Relaxed structures from a DFT study of the gas-phase protolysis Ru(EtCp)(dmpd) + HCl → Ru(EtCp)Cl + Hdmpd; Hdmpd: 2,4-dimethyl-1,3-pentadiene, dmpd: 2,4-dimethylpentadienyl

They can include metastable forms and fragments. Learned potentials proposed many of the starting structures.

The products' complex (14 C, 1 Cl, 21 H and 1 Ru atoms, singlet), relaxed in ωB97X-D3(BJ):
37
pbc="F F F"
Ru 0.01 -0.179 0.176
C 0.514 1.746 -0.639
H -0.275 2.37 -1.071
H 1.09 2.229 0.146
C 1.033 0.732 -1.485
C 0.564 0.624 -2.917
H 1.238 1.212 -3.562
H 0.57 -0.413 -3.282
H -0.448 1.038 -3.033
C 1.826 -0.337 -0.941
H 1.92 -1.222 -1.58
C 2.215 -0.427 0.422
C 2.971 0.676 1.135
H 2.748 1.682 0.767
H 4.05 0.496 0.976
C 2.635 -1.799 0.917
H 2.22 -2.608 0.3
H 2.29 -1.943 1.953
H 3.736 -1.894 0.921
C -3.093 1.894 0.605
H -3.421 1.835 -0.445
H -2.095 2.355 0.637
H -3.797 2.556 1.133
C -3.048 0.52 1.268
H -4.06 0.079 1.309
H -2.701 0.627 2.306
C -2.14 -0.462 0.581
C -1.389 -1.516 1.243
H -1.324 -1.646 2.322
C -0.733 -2.298 0.271
H -0.089 -3.154 0.461
C -1.013 -1.712 -1.005
H -0.651 -2.077 -1.966
C -1.915 -0.615 -0.812
H -2.328 0.014 -1.599
Cl 0.12 0.96 2.274
H 2.773 0.655 2.214

The reactants' complex (14 C, 1 Cl, 21 H and 1 Ru atoms, singlet), relaxed in ωB97X-D3(BJ):
37
pbc="F F F"
Ru -0.237 -0.676 -0.152
C 0.629 -2.082 1.239
H 1.492 -2.676 0.916
H -0.115 -2.673 1.776
C 0.936 -0.744 1.641
C 2.373 -0.285 1.749
H 2.752 -0.477 2.766
H 2.486 0.788 1.536
H 3.006 -0.848 1.048
C -0.101 0.23 1.812
H 0.227 1.253 2.023
C -1.471 0.079 1.421
C -1.98 -1.191 0.998
H -2.956 -1.154 0.5
H -1.851 -2.083 1.612
C -2.312 1.33 1.304
H -2.89 1.484 2.23
H -3.033 1.232 0.478
H -1.698 2.225 1.128
C 1.49 2.756 -0.669
H 1.356 2.379 0.356
H 1.563 3.854 -0.625
H 2.452 2.374 -1.044
C 0.329 2.324 -1.56
H 0.46 2.757 -2.567
H -0.617 2.739 -1.174
C 0.167 0.835 -1.713
C 1.202 -0.158 -1.747
H 2.265 0.017 -1.585
C 0.604 -1.422 -2.043
H 1.124 -2.376 -2.123
C -0.801 -1.23 -2.192
H -1.53 -2.001 -2.435
C -1.07 0.163 -1.978
H -2.048 0.641 -2.039
Cl -1.266 -4.312 -0.575
H -0.936 -3.07 -0.312

An intermediate (14 C, 1 Cl, 21 H and 1 Ru atoms, singlet), relaxed in ωB97X-D3(BJ):
37
pbc="F F F"
Ru 0.336 -0.381 0.052
C 0.309 -2.076 1.386
H 0.706 -3.032 1.034
H -0.723 -2.147 1.729
C 1.269 -1.141 1.854
C 2.725 -1.542 1.946
H 2.952 -1.868 2.974
H 3.402 -0.714 1.69
H 2.936 -2.39 1.279
C 0.97 0.254 2.036
H 1.828 0.899 2.248
C -0.222 0.914 1.637
C -1.453 0.152 1.34
H -2.277 0.789 0.999
H -1.794 -0.537 2.123
C -0.268 2.421 1.625
H -0.728 2.795 2.555
H -0.88 2.779 0.784
H 0.738 2.857 1.537
C -2.195 1.706 -2.191
H -2.131 1.943 -1.117
H -3.245 1.834 -2.493
H -1.597 2.453 -2.738
C -1.733 0.279 -2.467
H -1.797 0.064 -3.548
H -2.386 -0.455 -1.962
C -0.323 -0.011 -2.04
C 0.691 0.932 -1.7
H 0.576 2.015 -1.696
C 1.879 0.214 -1.348
H 2.832 0.653 -1.053
C 1.6 -1.184 -1.483
H 2.3 -1.997 -1.294
C 0.233 -1.327 -1.889
H -0.325 -2.253 -2.026
Cl -2.751 -2.195 -0.226
H -1.455 -0.702 0.441
